Relaxed structures: amorphous SiO2/HfO2 with an oxide layer of 75% La and 25% Ce

Each slab has the added oxide between SiO2 below and HfO2 above. Learned potentials melted, quenched and relaxed it. DFT then relaxed only its middle, for up to 12 steps.

A slab (Ce2Hf24La6O109Si24), relaxed in r2SCAN:
165
Lattice="10.5 0 0 0 10.5 0 0 0 29" pbc="T T F"
O 4.413 2.258 5.107
O 3.94 5.146 5.158
O 2.058 3.404 5.296
O 4.41 7.723 5.412
O 5.436 10.142 5.499
O 2.868 0.084 5.568
Si 3.628 3.621 5.641
O 1.858 6.798 5.567
O 9.622 7.086 5.616
O 0.536 1.276 5.805
O 7.02 7.79 5.773
Si 4.308 0.776 5.856
Si 3.434 6.524 5.894
O 0.703 9.109 5.986
O 10.113 3.799 6.137
Si 5.616 8.594 6.063
Si 0.883 2.815 6.226
O 7.891 5.193 6.246
Si 0.564 7.515 6.244
Si 1.424 10.497 6.305
Si 8.194 6.815 6.367
Si 8.693 3.921 6.91
O 8.135 2.381 6.958
O 3.928 3.719 7.23
O 4.317 1.161 7.448
O 3.536 6.479 7.503
O 1.507 2.741 7.742
O 5.439 8.671 7.679
O 0.491 7.145 7.84
O 1.609 0.13 7.927
O 8.406 7.182 7.947
O 6.822 0.281 7.976
Si 7.302 1.797 8.242
Si 4.563 2.6 8.185
O 6.127 2.892 8.283
O 8.848 4.271 8.471
Si 1.221 1.483 8.729
Si 6.03 9.64 8.83
O 10.132 1.355 8.907
Si 9.74 7.282 8.886
Si 3.267 6.416 9.099
O 4.71 5.706 9.609
O 7.849 1.949 9.728
O 4.039 2.921 9.689
O 2.446 5.057 9.74
O 5.044 0.015 9.791
O 9.924 5.965 9.918
O 9.981 8.421 9.948
O 6.852 8.717 9.925
Si 9.038 4.599 10.024
O 2.665 7.597 10.009
Si 9.374 1.883 10.209
Si 3.887 4.44 10.232
O 1.819 1.525 10.264
O 9.911 3.342 10.642
O 7.725 4.796 10.856
O 9.317 0.758 11.344
Si 5.168 0.238 11.384
La 0.966 7.288 11.394
Si 6.684 8.387 11.505
Si 2.313 1.421 11.828
O 4.26 4.437 11.814
O 3.89 0.991 11.903
O 6.565 0.961 11.858
O 5.312 9.227 12.03
Si 8.049 0.379 12.244
O 6.485 6.981 12.188
O 7.888 9.212 12.299
O 2.349 2.867 12.602
O 1.501 0.353 12.707
La 6.726 4.591 12.781
O 0.241 5.209 13.102
Si 3.524 3.843 13.178
O 2.191 7.878 13.361
O 8.58 3.33 13.53
O 10.295 8.366 13.621
O 8.537 0.622 13.739
La 4.477 7.538 13.873
Si 9.663 4.417 14.002
O 3.043 5.153 14.009
O 4.743 3.269 14.073
Hf 1.447 9.573 14.255
O 8.736 5.679 14.515
Hf 8.796 9.232 14.588
O 5.964 5.973 14.782
O 3.329 9.642 15
La 1.224 6.292 15.083
O 10.338 3.824 15.403
O 10.263 10.272 15.472
O 7.158 10.22 15.561
La 8.092 1.912 15.7
O 3.599 7.009 15.865
Hf 7.56 6.109 16.032
O 8.174 8.035 16.107
La 4.524 4.588 16.181
O 1.28 8.426 16.221
O 7.096 3.976 16.284
Hf 3.329 8.781 16.87
O 1.75 5.01 17.039
O 0.914 1.546 17.306
Hf 0.441 3.42 17.34
O 6.003 5.952 17.542
Hf 7.07 9.7 17.488
Hf 0.317 9.751 17.492
O 6.471 1.155 17.614
O 5.207 8.989 17.611
O 8.733 5.68 17.701
O 8.943 0.141 17.78
O 9.067 2.969 18.021
O 2.215 10.084 18.071
O 5.26 3.435 18.334
Hf 7.216 4.232 18.381
O 3.261 7.513 18.55
O 10.337 8.166 18.613
O 7.416 8.147 18.904
O 1.627 3.304 19.03
Ce 2.036 5.871 19.149
Ce 5.392 7.186 19.237
Hf 1.958 1.349 19.253
Hf 5.621 1.738 19.339
Hf 9 6.904 19.329
Hf 8.787 1.413 19.401
O 0.179 0.54 19.813
O 3.836 0.83 19.775
O 7.317 2.827 19.833
O 7.184 0.259 19.868
O 3.935 5.473 19.916
O 0.051 5.576 19.873
O 7.255 5.649 19.885
O 1.995 1.577 21.516
O 5.496 1.575 21.514
O 8.997 1.575 21.514
O 1.995 6.828 21.524
O 5.495 6.826 21.518
O 9 6.825 21.521
O 1.998 4.302 21.716
O 5.496 4.301 21.715
O 8.999 4.3 21.714
O 5.498 9.549 21.711
O 9.002 9.548 21.713
O 1.998 9.55 21.713
Hf 0.249 0.164 22
Hf 3.748 0.164 21.999
Hf 7.25 0.163 21.998
Hf 0.248 5.416 22.008
Hf 3.747 5.416 22.007
Hf 7.249 5.414 22.005
Hf 1.997 2.828 23.102
Hf 5.497 2.826 23.1
Hf 8.998 2.826 23.1
Hf 1.998 8.081 23.106
Hf 5.498 8.079 23.102
Hf 9 8.078 23.104
O 0.245 1.532 23.473
O 3.75 1.533 23.47
O 7.248 1.534 23.468
O 0.248 3.973 23.53
O 3.746 3.974 23.53
O 7.248 3.974 23.528
O 0.246 6.783 23.482
O 3.753 6.785 23.478
O 7.245 6.786 23.473
O 0.25 9.225 23.529
O 3.747 9.227 23.526
O 7.25 9.226 23.525

A slab (Ce2Hf24La6O109Si24), relaxed in r2SCAN:
165
Lattice="10.5 0 0 0 10.5 0 0 0 30" pbc="T T F"
O 0.461 9.756 5.415
O 0.655 1.933 5.521
O 9.621 7.134 5.611
O 3.019 0.403 5.848
O 9.746 4.379 5.915
Si 1.363 0.512 6.025
Si 9.87 8.713 6.109
O 8.379 9.39 6.099
Si 10.28 2.947 6.506
O 5.738 10.232 6.528
Si 9.252 5.818 6.558
Si 4.124 10.233 6.906
O 8.962 2.128 7.044
O 7.651 5.815 6.964
O 4.944 6.432 7.042
O 3.642 8.702 6.966
Si 7.14 9.61 7.156
O 2.16 6.698 7.505
O 1.25 0.537 7.641
O 0.056 8.493 7.562
Si 3.674 7.267 7.677
O 0.745 3.134 7.821
Si 6.43 6.566 7.756
O 6.796 8.162 7.819
O 10.139 5.967 7.915
Si 0.728 7.141 8.157
O 7.773 0.113 8.269
O 4.055 0.388 8.399
Si 8.644 1.46 8.495
Si 0.999 1.764 8.678
O 10.057 1.35 9.318
O 6.143 5.999 9.278
O 3.961 7.389 9.272
O 7.713 2.369 9.432
O 2.204 1.853 9.696
Si 3.657 1.104 9.835
O 0.886 6.998 9.765
Si 4.912 6.474 10.189
O 4.515 2.379 10.416
O 4.094 5.123 10.629
O 6.431 4.085 10.792
Si 7.747 3.158 10.85
O 9.086 4.062 10.92
Ce 0.41 5.193 10.943
O 3.641 10.43 10.925
Si 4.905 3.772 11.143
O 5.579 7.365 11.36
O 8.222 7.768 11.988
O 7.435 2.219 12.133
O 5.853 0.019 12.278
O 1.227 3.815 12.351
Si 6.771 7.306 12.449
Si 4.231 10.296 12.448
O 10.38 6.418 12.542
O 0.028 9.118 12.598
O 0.298 1.351 12.746
O 4.782 3.878 12.774
O 8.435 10.48 12.79
Si 9.619 7.809 12.9
Si 7.083 0.857 12.966
O 6.804 5.743 12.954
O 3.865 8.759 12.993
Si 9.993 0.03 13.268
O 3.592 0.795 13.484
Si 0.618 2.795 13.479
Si 5.494 5.023 13.692
O 6.216 8.071 13.809
O 4.351 6.223 13.931
Si 4.582 7.851 14.113
O 9.749 3.358 14.17
O 6.786 1.056 14.535
O 9.199 7.684 14.452
O 1.579 2.608 14.804
O 10.096 10.463 14.865
O 6.153 4.481 15.017
La 8.58 5.298 14.952
O 4.399 8.425 15.613
La 3.05 0.682 15.671
Ce 2.813 4.509 16.004
O 3.961 2.864 16.135
La 6.768 9.489 16.065
O 2.026 7.754 16.246
La 9.954 1.969 16.273
La 6.296 2.54 16.47
La 10.388 8.426 16.526
O 1.054 5.012 16.75
O 5.128 0.412 16.798
O 8.329 3.851 16.779
O 8.409 6.603 16.823
O 4.271 6.236 16.875
O 1.133 0.323 16.977
O 8.187 0.539 16.963
Si 3.419 7.681 17.064
O 3.677 9.002 18.061
Hf 8.037 5.284 18.331
O 6.182 4.169 18.358
O 2.985 4.237 18.466
O 10.484 7.116 18.506
O 6.627 9.439 18.532
O 2.869 6.847 18.644
O 3.014 1.265 18.731
O 9.974 1.731 18.733
O 9.908 9.619 18.676
O 6.461 1.532 18.79
O 9.915 4.567 18.811
O 6.431 6.655 18.753
Hf 4.834 0.182 18.889
Hf 1.2 5.484 18.919
Hf 4.706 5.514 18.919
Hf 1.098 0.395 18.984
Hf 8.221 0.295 19.056
O 1.449 9.299 20.148
Hf 2.98 2.843 20.161
Hf 6.383 2.955 20.232
O 8.03 4.076 20.224
Hf 3.08 8.132 20.224
Hf 6.611 8.077 20.174
Hf 10.007 8.104 20.175
Hf 9.874 3.106 20.255
O 1.277 4.025 20.377
O 4.656 4.062 20.415
O 4.785 9.284 20.379
O 8.363 6.815 20.527
O 8.232 9.323 20.484
O 4.715 1.507 20.633
O 4.679 6.732 20.617
O 1.236 1.561 20.663
O 8.259 1.583 20.673
O 1.261 6.754 20.678
O 2.996 2.674 22.308
O 6.498 2.675 22.309
O 9.999 2.673 22.311
O 2.999 7.925 22.306
O 6.502 7.926 22.305
O 10.002 7.926 22.305
O 2.998 0.147 22.501
O 6.501 0.149 22.503
O 9.998 0.146 22.505
O 2.999 5.398 22.504
O 6.497 5.397 22.503
O 9.996 5.398 22.505
Hf 1.248 1.262 22.793
Hf 4.749 1.262 22.79
Hf 8.25 1.263 22.794
Hf 1.248 6.511 22.789
Hf 4.748 6.513 22.79
Hf 8.246 6.511 22.791
Hf 2.998 3.925 23.893
Hf 6.496 3.925 23.893
Hf 9.997 3.925 23.895
Hf 2.998 9.176 23.891
Hf 6.499 9.176 23.891
Hf 9.998 9.173 23.892
O 1.248 2.63 24.265
O 4.748 2.629 24.263
O 8.249 2.631 24.266
O 1.248 5.071 24.316
O 4.748 5.071 24.318
O 8.245 5.071 24.319
O 1.248 7.88 24.26
O 4.751 7.881 24.261
O 8.249 7.88 24.262
O 1.249 10.321 24.318
O 4.748 10.322 24.315
O 8.248 10.322 24.32

A slab (Ce2Hf24La6O109Si24), relaxed in r2SCAN:
165
Lattice="10.5 0 0 0 10.5 0 0 0 30" pbc="T T F"
O 3.448 8.718 5.373
O 0.634 7.739 5.527
O 6.03 9.548 5.502
O 8.596 8.468 5.861
O 4.009 0.845 5.969
O 7.993 0.663 6.134
Si 2.166 7.961 6.098
Si 4.506 9.771 6.084
O 9.42 3.087 6.252
O 9.349 5.873 6.344
O 2.666 6.396 6.325
Si 7.485 9.611 6.275
O 3.148 3.468 6.436
Si 9.773 7.464 6.417
O 10.472 0.589 6.518
Si 9.185 1.55 6.812
Si 3.411 1.947 7.031
Si 2.521 4.906 7.033
Si 9.834 4.478 7.058
O 0.948 4.583 7.207
O 1.863 9.152 7.213
Si 1.078 0.036 7.574
O 2.069 1.305 7.69
O 4.611 9.432 7.681
O 7.209 9.273 7.838
O 10.144 7.732 7.994
O 4.399 2.02 8.329
O 8.902 1.745 8.412
O 3.348 5.159 8.39
O 9.188 4.302 8.546
Si 5.838 8.989 8.636
O 0.243 10.16 8.914
O 5.655 7.423 9.024
Si 10.447 8.634 9.307
Si 9.247 2.927 9.451
Si 3.974 2.006 9.944
O 0.282 2.706 9.917
Si 3.615 5.006 9.96
O 1.327 8.04 9.957
O 5.809 9.717 10.079
O 2.501 1.224 10.283
O 3.448 3.482 10.28
Si 6.13 6.593 10.348
O 5.096 5.388 10.423
O 7.654 6.019 10.368
O 9.32 8.707 10.471
O 8.252 2.866 10.697
O 2.543 5.877 10.796
O 10.334 6.092 10.847
O 4.962 1.49 11.047
Si 1.189 1.985 11.028
Si 1.27 6.791 11.014
Si 8.837 5.939 11.499
O 5.915 7.615 11.6
Si 6.007 9.254 11.638
O 0.615 0.768 11.91
O 1.676 3.168 12.04
Si 8.822 8.735 12.018
La 2.678 9.971 12.048
O 7.517 9.663 12.141
Si 8.039 3.265 12.293
O 8.914 4.644 12.413
O 1.477 7.601 12.417
O 8.533 7.21 12.453
O 6.517 3.605 12.611
O 4.943 9.794 12.693
O 9.929 9.148 13.143
O 8.582 2.148 13.324
O 2.907 1.242 13.406
La 5.311 1.918 13.411
Si 2.263 2.768 13.496
Si 0.639 8.137 13.742
O 3.479 3.567 14.184
La 10.138 0.924 14.429
O 1.634 9.245 14.352
O 1.02 2.761 14.525
O 0.094 6.861 14.477
O 6.321 2.157 15.527
O 8.162 5.473 15.876
La 6.241 6.828 15.934
Hf 9.932 6.388 16.311
O 7.746 8.66 16.275
O 8.631 0.797 16.508
La 2.462 3.1 16.483
Ce 7.456 3.374 16.495
O 1.005 1.075 16.594
La 2.65 9.632 16.619
O 3.875 1.137 16.845
O 5.665 4.716 16.842
O 0.437 4.825 16.849
O 4.668 8.186 16.839
O 0.357 8.079 16.932
Si 7.969 9.961 17.174
O 6.688 10.289 18.226
O 9.075 3.133 18.375
O 9.236 6.423 18.413
O 9.056 9.671 18.423
Ce 10.43 1.186 18.456
O 3.898 3.143 18.502
Hf 4.94 1.264 18.553
O 6.455 2.845 18.593
O 1.268 3.037 18.636
O 6.509 6.569 18.577
O 3.95 6.338 18.655
O 1.339 9.807 18.666
O 4.053 9.878 18.74
Hf 5.183 4.724 18.891
Hf 10.482 4.696 18.941
O 1.201 6.412 18.889
Hf 5.017 8.067 18.886
Hf 0.024 8.12 18.959
Hf 7.811 2.908 20.138
Hf 7.862 6.467 20.11
O 8.948 1.179 20.166
O 3.746 1.274 20.225
Hf 2.583 2.958 20.219
Hf 7.741 9.982 20.188
O 8.953 4.716 20.348
Hf 2.624 6.372 20.259
Hf 2.604 9.969 20.255
O 3.679 8.13 20.434
O 8.951 8.168 20.376
O 3.745 4.649 20.494
O 6.45 4.701 20.535
O 6.399 8.34 20.504
O 6.45 1.131 20.599
O 1.238 1.185 20.598
O 1.175 4.62 20.66
O 1.187 8.258 20.679
O 7.574 2.945 22.294
O 2.324 2.955 22.293
O 2.326 6.444 22.288
O 7.575 6.447 22.291
O 2.326 9.947 22.292
O 7.577 9.941 22.294
O 5.049 2.945 22.487
O 10.297 2.95 22.485
O 5.051 6.444 22.484
O 10.3 6.447 22.481
O 5.05 9.944 22.484
O 10.302 9.95 22.487
Hf 0.914 1.2 22.777
Hf 6.165 1.194 22.778
Hf 0.917 4.699 22.774
Hf 6.165 4.696 22.777
Hf 0.917 8.196 22.772
Hf 6.169 8.194 22.777
Hf 3.58 2.946 23.876
Hf 8.831 2.947 23.877
Hf 3.581 6.444 23.873
Hf 8.834 6.445 23.875
Hf 3.582 9.943 23.875
Hf 8.832 9.945 23.876
O 2.288 1.202 24.246
O 7.537 1.195 24.247
O 2.289 4.702 24.25
O 7.54 4.699 24.247
O 2.29 8.195 24.244
O 4.728 1.193 24.3
O 9.978 1.198 24.302
O 4.731 4.695 24.301
O 9.981 4.697 24.3
O 4.73 8.194 24.301
O 7.541 8.196 24.251
O 9.982 8.195 24.297

A slab (Ce2Hf24La6O109Si24), relaxed in r2SCAN:
165
Lattice="10.5 0 0 0 10.5 0 0 0 29" pbc="T T F"
O 6.463 9.793 5.015
O 0.962 0.732 5.068
O 8.982 10.395 5.076
O 3.79 0.089 5.297
O 9.45 2.54 5.317
O 8.366 7.775 5.253
O 7.145 3.904 5.396
O 9.337 5.275 5.626
Si 7.912 9.303 5.594
Si 9.97 1.032 5.676
O 4.889 5.607 5.699
O 4.597 8.189 5.743
Si 2.286 0.317 5.933
O 4.737 3.018 5.939
Si 5.062 9.721 5.853
Si 8.681 3.822 5.964
Si 5.747 4.28 6.131
Si 9.066 6.73 6.308
Si 4.341 6.861 6.604
O 0.046 7.358 6.638
O 1.889 9.407 6.644
O 2.49 1.681 6.806
O 2.732 6.909 6.949
Si 3.699 2.698 7.129
Si 1.471 7.931 7.202
O 7.829 9.237 7.228
O 9.979 0.842 7.292
O 5.452 10.163 7.392
O 8.748 3.639 7.584
O 8.011 6.479 7.567
O 3.157 4.156 7.669
O 6.177 4.528 7.681
O 5.326 6.929 7.914
O 4.516 2.015 8.348
O 0.675 4.201 8.308
Si 6.609 5.971 8.288
Si 6.807 9.943 8.282
O 7.792 0.705 8.71
Si 9.401 0.856 8.763
Si 9.732 3.707 8.845
O 1.37 8.308 8.789
Si 2.177 4.163 8.985
O 2.686 0.127 9.502
O 9.773 2.231 9.541
Si 3.555 1.549 9.636
O 10.346 10.321 9.591
O 2.424 2.721 9.717
O 6.444 9.315 9.735
Si 1.359 9.622 9.753
O 6.758 5.811 9.872
O 9.016 4.602 9.953
O 2.371 5.337 10.053
Si 7.567 4.645 10.668
O 4.631 1.508 10.849
O 6.719 3.281 10.815
O 1.32 9.215 11.291
Si 6.902 9.72 11.301
O 7.187 0.86 11.378
Si 6.022 2.009 11.596
O 8.356 9.139 11.645
Si 2.093 5.599 11.684
O 0.549 5.925 11.96
O 7.966 5.216 12.126
La 10.041 0.665 12.185
O 1.802 1.344 12.224
O 3.023 6.794 12.233
O 2.45 4.125 12.394
O 5.697 9.499 12.362
La 3.346 8.978 12.48
O 5.324 4.913 12.721
La 9.513 7.346 12.74
Si 1.717 2.775 12.968
O 0.102 2.964 13.145
O 5.748 2.089 13.18
Si 6.735 5.417 13.213
O 6.807 7.017 13.507
O 10.409 9.433 13.721
O 2.487 2.614 14.423
O 7.173 4.559 14.536
O 3.395 10.164 14.536
O 8.901 0.876 14.552
La 4.608 3.848 14.591
La 6.201 0.167 14.745
O 9.123 6.341 14.809
La 9.544 3.934 14.975
Si 9.53 9.931 15.015
O 8.188 9.047 15.258
Ce 7.239 7.011 15.622
Ce 2.372 0.862 15.765
O 4.752 1.812 16.043
O 5.62 8.813 16.006
O 5.309 5.624 16.084
O 0.539 1.991 16.322
O 0.108 9.712 16.258
O 0.414 5.016 16.395
O 3.598 0.039 17.785
O 8.914 3.706 17.809
O 6.602 7.161 17.828
O 6.192 0.314 17.882
O 6.262 3.622 17.876
O 3.724 3.817 17.886
Hf 5.275 8.922 17.927
O 8.863 0.266 17.964
Hf 5.193 5.443 18.02
O 3.994 7.241 17.993
O 9.404 7.231 18.022
Hf 5.039 2.015 18.062
Hf 10.106 1.967 18.066
Hf 10.344 5.258 18.171
Hf 10.221 9.179 18.19
O 0.835 0.523 18.776
O 0.796 3.37 18.912
O 1.485 8.666 19.027
O 1.529 5.731 19.155
Hf 2.594 0.029 19.493
Hf 7.551 0.274 19.506
Hf 7.615 3.687 19.477
Hf 2.59 3.886 19.497
Hf 2.783 7.227 19.534
Hf 7.847 7.184 19.475
O 6.607 5.477 19.613
O 6.622 8.926 19.555
O 3.548 1.934 19.779
O 6.41 1.986 19.758
O 8.995 1.997 19.95
O 9.097 5.417 19.965
O 3.913 5.454 19.991
O 3.893 8.998 19.997
O 9.131 9.015 19.959
O 2.666 0.221 21.631
O 7.919 0.227 21.617
O 2.666 3.71 21.638
O 7.919 3.723 21.617
O 2.669 7.209 21.63
O 7.921 7.22 21.614
O 5.189 0.223 21.814
O 10.444 0.223 21.826
O 5.191 3.721 21.82
O 10.444 3.721 21.829
O 5.192 7.219 21.811
O 10.447 7.223 21.821
Hf 4.071 1.971 22.116
Hf 9.328 1.973 22.109
Hf 4.074 5.469 22.116
Hf 9.329 5.473 22.105
Hf 4.076 8.969 22.108
Hf 9.331 8.973 22.106
Hf 1.411 0.219 23.217
Hf 6.66 0.223 23.199
Hf 1.409 3.718 23.222
Hf 6.663 3.723 23.202
Hf 1.411 7.218 23.215
Hf 6.662 7.222 23.197
O 0.259 1.97 23.646
O 2.702 1.963 23.595
O 5.511 1.972 23.636
O 7.95 1.976 23.574
O 0.259 5.473 23.642
O 2.701 5.467 23.59
O 5.511 5.476 23.636
O 7.951 5.476 23.569
O 0.26 8.97 23.643
O 2.703 8.964 23.578
O 5.511 8.973 23.629
O 7.95 8.973 23.567

A slab (Ce2Hf24La6O109Si24), relaxed in r2SCAN:
165
Lattice="10.5 0 0 0 10.5 0 0 0 30" pbc="T T F"
O 3.967 4.629 5.316
O 3.258 1.998 5.551
O 1.226 3.705 5.607
O 4.621 7.228 5.649
Si 2.859 3.557 5.911
O 6.643 5.344 5.979
Si 5.016 5.669 6.063
O 6.356 9.007 6.313
O 9.648 1.973 6.379
O 9.304 4.615 6.359
O 8.404 7.239 6.417
O 3.869 9.921 6.367
O 8.76 9.915 6.54
Si 10.417 3.417 6.589
Si 4.815 8.59 6.583
Si 8.084 5.656 6.744
Si 3.644 0.997 6.798
Si 7.81 8.662 6.945
Si 8.967 0.831 7.328
O 5.014 1.647 7.386
O 2.965 3.715 7.522
O 4.716 5.544 7.64
O 2.458 1.23 7.94
O 7.546 1.38 7.886
O 0.539 3.223 8.108
O 4.599 8.04 8.112
O 2.336 6.853 8.296
O 8.011 5.58 8.372
Si 6.07 1.26 8.533
Si 2.073 2.758 8.474
Si 3.93 6.607 8.538
O 9.85 0.458 8.622
O 7.625 8.585 8.578
O 5.637 10.237 8.902
O 10.43 6.488 9.096
O 0.984 8.976 9.188
Si 1.227 7.395 9.346
Si 6.481 9.104 9.639
Si 8.961 6.053 9.655
Si 0.156 10.193 9.768
O 5.998 2.021 9.938
O 2.37 3.176 9.986
O 4.2 6.077 10.042
O 1.015 0.743 10.636
O 8.37 7.252 10.609
O 5.62 8.082 10.556
O 9.204 4.863 10.714
O 1.72 7.226 10.862
O 9.866 9.415 10.944
O 7.352 9.762 10.863
O 9.507 2.333 11.134
Si 4.999 6.781 11.254
Si 8.506 8.698 11.356
Si 2.6 3.391 11.58
Si 0.285 1.584 11.839
Si 9.02 3.718 11.83
O 2.329 4.947 12.043
O 6.071 5.869 11.998
O 4.004 2.844 12.05
La 5.858 1.733 12.179
O 7.395 3.636 12.166
Si 2.33 6.559 12.185
O 1.444 2.57 12.363
O 3.871 7.14 12.382
O 8.524 8.6 12.933
O 10.194 0.73 13.059
Si 6.691 4.837 13.108
O 9.719 3.777 13.265
O 1.517 7.098 13.447
O 5.615 3.994 13.938
O 7.847 5.613 13.884
Ce 0.305 9.148 13.985
O 2.342 9.722 14.363
O 6.645 1.23 14.679
Ce 7.605 7.624 14.726
La 0.441 5.203 14.757
O 5.833 9.153 14.765
O 9.842 7.563 14.984
La 9.261 1.784 15.056
O 2.829 5.37 15.199
La 3.744 7.867 15.195
Hf 4.227 4.07 15.447
O 3.294 2.346 15.487
O 5.672 6.397 15.464
O 0.29 0.125 15.578
Si 6.584 10.383 15.587
O 8.164 9.896 15.731
Hf 2.256 0.682 15.944
O 0.266 3.113 15.944
O 3.528 9.877 16.707
O 10.252 5.619 16.941
O 7.847 7.265 16.873
O 6.133 10.338 17.172
O 4.79 4.478 17.306
Hf 5.867 6.296 17.511
O 4.26 7.478 17.476
Si 8.965 6.262 17.607
O 1.536 0.982 17.786
O 7.816 5.118 17.902
La 0.833 3.563 18.297
Hf 4.614 9.365 18.332
La 8.368 9.458 18.351
O 9.39 7.303 18.791
O 9.281 2.42 18.892
O 6.306 8.125 18.904
O 2.905 2.625 19.003
O 6.239 2.889 19.148
Hf 4.292 3.933 19.414
O 2.767 9.037 19.395
O 5.586 5.614 19.469
Hf 2.058 0.661 19.617
Hf 8.006 3.898 19.572
O 2.835 5.454 19.624
O 4.566 0.38 19.724
O 0.053 10.306 19.713
O 9.982 4.836 19.767
O 7.684 0.297 20.06
Hf 2.72 7.242 20.442
Hf 9.572 1.267 20.587
Hf 6.055 1.461 20.568
O 0.937 2.059 20.707
Hf 9.603 6.557 20.701
Hf 6.366 6.992 20.684
O 7.799 5.485 20.835
O 4.644 2.919 21.136
O 0.877 7.571 21.083
O 4.525 7.785 21.132
O 8.09 7.993 21.106
O 7.939 2.626 21.177
O 2.718 1.418 22.765
O 6.215 1.42 22.763
O 9.713 1.417 22.76
O 2.717 6.668 22.763
O 6.211 6.668 22.765
O 9.716 6.667 22.76
O 2.719 3.945 22.956
O 6.212 3.946 22.957
O 9.717 3.943 22.955
O 2.718 9.194 22.956
O 6.214 9.196 22.955
O 9.716 9.195 22.955
Hf 0.968 2.829 23.243
Hf 4.465 2.828 23.247
Hf 7.964 2.829 23.245
Hf 0.966 8.08 23.242
Hf 4.466 8.078 23.246
Hf 7.965 8.08 23.244
Hf 2.718 0.164 24.347
Hf 6.216 0.165 24.347
Hf 9.717 0.167 24.345
Hf 2.718 5.415 24.347
Hf 6.215 5.414 24.349
Hf 9.717 5.415 24.344
O 0.962 1.46 24.717
O 4.47 1.459 24.723
O 7.968 1.459 24.72
O 0.963 6.709 24.713
O 4.466 6.707 24.721
O 7.968 6.706 24.714
O 0.969 4.267 24.77
O 4.464 4.264 24.778
O 7.965 4.265 24.771
O 0.968 9.519 24.768
O 4.467 9.516 24.774
O 7.965 9.517 24.77

A slab (Ce2Hf24La6O109Si24), relaxed in r2SCAN:
165
Lattice="10.5 0 0 0 10.5 0 0 0 30" pbc="T T F"
O 2.502 4.258 5.489
O 5.231 5.897 5.711
O 10.445 3.09 5.907
Si 3.899 4.96 6.138
O 7.493 2.953 6.333
O 7.966 6.501 6.368
Si 1.437 3.488 6.502
O 4.702 3.563 6.466
Si 9.06 3.06 6.848
Si 6.396 6.218 6.855
O 0.376 6.528 6.881
O 3.147 6.063 7.111
O 2.119 2.193 7.166
Si 6.14 3.351 7.215
Si 9.309 6.097 7.251
O 9.16 4.525 7.492
O 5.918 7.503 7.711
O 6.425 4.864 7.792
Si 1.668 5.991 7.801
O 9.197 1.808 7.881
O 1.319 4.409 7.862
O 5.834 2.175 8.285
O 5.696 10.062 8.449
O 3.481 0.656 8.531
Si 2.323 1.757 8.719
O 9.209 6.753 8.699
Si 5.029 0.92 8.949
Si 6.169 8.598 8.87
O 7.749 8.847 9.062
O 0.892 1.212 9.24
O 1.892 6.64 9.281
Si 9.854 1.72 9.364
O 2.918 2.905 9.721
Si 8.92 7.957 9.692
O 10.062 3.283 9.805
O 10.256 8.798 10.117
O 5.601 8.157 10.346
O 8.787 1.114 10.425
O 5.347 1.053 10.548
O 7.803 4.564 10.512
O 5.072 4.156 10.607
Si 1.488 6.072 10.725
Si 9.388 4.282 10.832
O 10.492 5.493 10.888
Si 3.541 3.712 10.98
O 8.432 7.193 11.02
O 2.626 5.06 11.235
Si 6.417 4.624 11.408
Si 0.459 8.768 11.579
O 1.404 7.41 11.68
Si 5.824 7.691 11.884
Ce 6.967 1.396 11.957
O 6.127 6.111 11.952
O 1.293 10.057 11.993
O 3.502 2.864 12.335
O 9.369 3.688 12.338
Si 8.492 7.554 12.593
O 6.663 3.655 12.672
O 4.516 8.014 12.747
O 7.085 8.404 12.704
O 9.801 8.554 12.738
O 0.498 1.805 13.018
Si 1.276 0.44 13.368
O 8.236 0.728 13.4
Si 10.385 3.211 13.502
O 8.874 6.322 13.533
O 5.346 1.446 13.688
Si 3.859 2.058 13.709
O 2.788 0.794 13.829
O 1.101 4.196 13.874
La 0.805 6.394 14.053
O 2.302 8.141 14.14
Si 3.849 7.684 14.18
O 3.783 6.077 14.519
O 0.494 10.251 14.611
La 7.564 4.597 14.847
O 9.505 3.181 14.864
O 3.554 3.007 15.02
O 6.588 6.697 15.01
Hf 8.856 10.415 15.075
O 4.413 8.562 15.437
O 8.874 8.473 15.896
Hf 4.119 4.783 15.998
O 7.008 10.346 15.963
O 5.801 3.64 16.237
O 0.675 7.244 16.262
La 2.165 9.231 16.298
Ce 6.421 8.113 16.381
O 9.524 1.05 16.464
La 0.922 2.652 16.455
O 8.908 5.875 16.761
Si 9.652 7.343 16.771
O 2.468 0.927 16.903
La 5.41 1.412 16.913
O 2.338 4.789 16.906
O 5.229 6.125 17.265
O 9.568 7.634 18.365
O 7.07 8.924 18.383
O 3.733 9.534 18.425
La 8.913 0.145 18.487
O 0.259 4.135 18.485
O 0.821 9.521 18.452
O 0.579 1.624 18.584
O 7.484 4.18 18.615
O 6.939 1.522 18.766
O 4.055 1.734 18.893
Hf 1.952 5.382 18.871
Hf 9.15 5.477 18.901
Hf 2.285 0.505 18.959
O 3.886 4.587 18.961
Hf 5.806 5.394 19.019
O 2.436 7.254 19.266
O 7.581 6.377 19.761
O 0.276 6.236 19.935
O 5.27 7.027 20.039
Hf 0.46 8.228 19.997
Hf 7.5 2.821 20.144
Hf 3.884 8.481 20.092
Hf 0.301 2.789 20.206
Hf 7.134 8.256 20.224
O 9.134 1.637 20.338
Hf 3.728 3.041 20.279
O 2.101 1.756 20.579
O 5.673 3.883 20.637
O 9.137 4.174 20.645
O 2.016 4.256 20.621
O 9.09 9.11 20.572
O 2.114 9.473 20.688
O 5.586 9.497 20.752
O 0.347 2.965 22.347
O 3.844 2.965 22.348
O 7.347 2.967 22.346
O 0.348 8.216 22.349
O 7.35 8.216 22.349
O 3.846 8.216 22.35
O 0.351 0.241 22.543
O 3.85 0.241 22.544
O 7.351 0.242 22.541
O 0.353 5.492 22.544
O 3.851 5.492 22.544
O 7.352 5.494 22.541
Hf 2.101 4.377 22.833
Hf 5.601 4.378 22.831
Hf 9.101 4.379 22.831
Hf 2.1 9.627 22.835
Hf 5.601 9.629 22.833
Hf 9.1 9.629 22.834
Hf 0.351 1.714 23.931
Hf 3.852 1.714 23.932
Hf 7.352 1.715 23.93
Hf 0.353 6.963 23.934
Hf 3.853 6.962 23.934
Hf 7.353 6.963 23.933
O 2.097 3.007 24.306
O 5.598 3.008 24.302
O 9.098 3.008 24.303
O 2.098 8.257 24.309
O 5.599 8.258 24.305
O 9.101 8.258 24.307
O 2.102 0.566 24.358
O 5.603 0.567 24.356
O 9.101 0.567 24.357
O 2.104 5.815 24.358
O 5.604 5.817 24.357
O 9.102 5.817 24.357
